Relaxed surfaces of ScPtCu2 (P4/mmm)

Miller indices refer to the conventional cell with roughly a = 3.8 Å, c = 3.9 Å. A slab's termination, or an adsorbate's site, needn't be the most stable one. Unless it was free, the lattice is the bulk crystal's, which may come from another functional.

A (001) slab (8 Cu, 4 Pt and 4 Sc atoms), relaxed in r2SCAN with the first 8 atoms held:
16
Lattice="3.8316 0 0 0 3.8316 0 0 0 28.8532" pbc="T T F"
Sc 0 0 11.437
Pt 1.916 1.916 11.437
Cu 1.916 0 13.43
Cu 0 1.916 13.43
Sc 0 0 15.423
Pt 1.916 1.916 15.423
Cu 1.916 0 17.417
Cu 0 1.916 17.417
Sc 0 0 7.17
Pt 1.916 1.916 7.711
Cu 1.916 0 9.471
Cu 0 1.916 9.471
Pt 1.916 1.916 19.39
Sc 0 0 19.461
Cu 1.916 0 21.343
Cu 0 1.916 21.343

A (001) slab (16 Cu, 8 Pt and 8 Sc atoms), relaxed in r2SCAN with the first 12 atoms held:
32
Lattice="3.8316 0 0 0 7.6632 0 0 0 30.8465" pbc="T T F"
Cu 1.916 0 13.43
Cu 0 1.916 13.43
Cu 1.916 3.832 13.43
Cu 0 5.747 13.43
Sc 0 0 15.423
Pt 1.916 1.916 15.423
Sc 0 3.832 15.423
Pt 1.916 5.747 15.423
Cu 1.916 0 17.417
Cu 0 1.916 17.417
Cu 1.916 3.832 17.417
Cu 0 5.747 17.417
Sc 0 1.282 7.977
Cu 0 3.917 8.291
Cu 0 6.31 8.461
Cu 1.916 2.704 9.182
Cu 1.916 5.113 9.215
Pt 1.916 0.083 9.257
Sc 0 3.871 11.059
Sc 0 7.657 11.221
Pt 1.916 1.943 11.621
Pt 1.916 5.746 11.678
Pt 1.916 1.915 19.169
Pt 1.916 5.774 19.225
Sc 0 3.826 19.626
Sc 0 0.039 19.787
Cu 1.916 1.281 21.631
Pt 1.916 3.915 21.59
Cu 1.916 6.535 21.665
Cu 0 2.478 22.386
Cu 0 0.086 22.556
Sc 0 5.114 22.869

A (111) slab (14 Cu, 7 Pt and 7 Sc atoms), relaxed in r2SCAN:
28
Lattice="5.4187 0 0 2.7094 4.8202 0 0 0 28.3451" pbc="T T F"
Sc 5.419 3.114 7.297
Pt 2.709 3.187 7.493
Cu 1.326 0.694 7.586
Cu 4.092 0.694 7.586
Sc 2.709 1.767 9.642
Pt 5.419 1.8 9.723
Cu 4.114 4.149 9.731
Cu 6.724 4.149 9.731
Sc 5.419 0.245 11.918
Cu 4.052 2.659 11.947
Cu 6.785 2.659 11.947
Pt 2.709 0.263 11.968
Cu 1.355 1.139 14.173
Cu 4.064 1.139 14.173
Pt 2.709 3.549 14.173
Sc 5.419 3.549 14.173
Sc 2.709 2.032 16.427
Pt 5.419 2.014 16.377
Cu 4.052 4.439 16.398
Cu 6.785 4.439 16.398
Pt 2.709 0.477 18.622
Cu 4.114 2.948 18.614
Cu 6.724 2.948 18.614
Sc 5.419 0.51 18.703
Cu 1.383 1.584 20.759
Cu 4.036 1.584 20.759
Pt 2.709 3.91 20.852
Sc 5.419 3.983 21.048

A (221) slab (18 Cu, 9 Pt and 9 Sc atoms), relaxed in r2SCAN:
36
Lattice="5.4187 0 0 2.7094 8.421 0 0 0 26.4439" pbc="T T F"
Pt 2.786 6.595 7.748
Sc 5.495 7.265 8.106
Cu 5.495 0.54 8.267
Cu 4.275 4.881 8.899
Cu 6.715 4.88 8.899
Sc 2.785 2.669 9.102
Pt 5.495 2.723 9.504
Cu 1.551 0.531 10.222
Cu 4.021 0.531 10.223
Sc 2.786 6.667 10.325
Pt 5.495 6.641 10.671
Cu 1.474 4.339 11.347
Cu 4.097 4.339 11.347
Pt 2.786 2.122 11.899
Sc 5.495 2.03 12.032
Cu 4.099 8.066 12.579
Cu 6.891 8.066 12.579
Pt 2.786 5.806 13.222
Sc 5.495 5.806 13.222
Cu 1.472 3.546 13.864
Cu 4.099 3.546 13.865
Sc 2.786 1.161 14.412
Pt 5.495 1.069 14.545
Cu 4.097 7.273 15.097
Cu 6.893 7.272 15.097
Pt 5.495 4.971 15.772
Sc 2.786 4.945 16.119
Cu 1.311 2.66 16.221
Cu 4.26 2.659 16.221
Pt 2.785 0.468 16.94
Sc 5.495 0.521 17.342
Cu 4.275 6.731 17.545
Cu 6.715 6.731 17.545
Cu 2.785 2.651 18.177
Sc 5.495 4.346 18.338
Pt 2.786 5.017 18.696

A (100) slab (16 Cu, 8 Pt and 8 Sc atoms), relaxed in r2SCAN with the first 12 atoms held:
32
Lattice="3.8316 0 0 0 7.9733 0 0 0 30.2265" pbc="T T F"
Pt 1.916 0 13.197
Cu 0 1.993 13.197
Pt 1.916 3.987 13.197
Cu 0 5.98 13.197
Sc 0 0 15.113
Cu 1.916 1.993 15.113
Sc 0 3.987 15.113
Cu 1.916 5.98 15.113
Pt 1.916 0 17.029
Cu 0 1.993 17.029
Pt 1.916 3.987 17.029
Cu 0 5.98 17.029
Sc 0 7.305 7.881
Cu 0 4.639 8.234
Pt 1.916 6.099 9.124
Cu 1.916 0.665 9.222
Pt 1.916 3.396 9.254
Cu 0 1.897 9.379
Sc 0 4.093 11.033
Sc 0 7.776 11.036
Cu 1.916 1.944 11.464
Cu 1.916 5.969 11.666
Cu 1.916 1.982 18.56
Cu 1.916 5.931 18.762
Sc 0 0.107 19.193
Sc 0 3.79 19.19
Cu 0 5.883 20.848
Cu 1.916 4.652 21.004
Pt 1.916 7.383 20.973
Pt 1.916 2.112 21.102
Cu 0 0.652 21.992
Sc 0 3.318 22.346
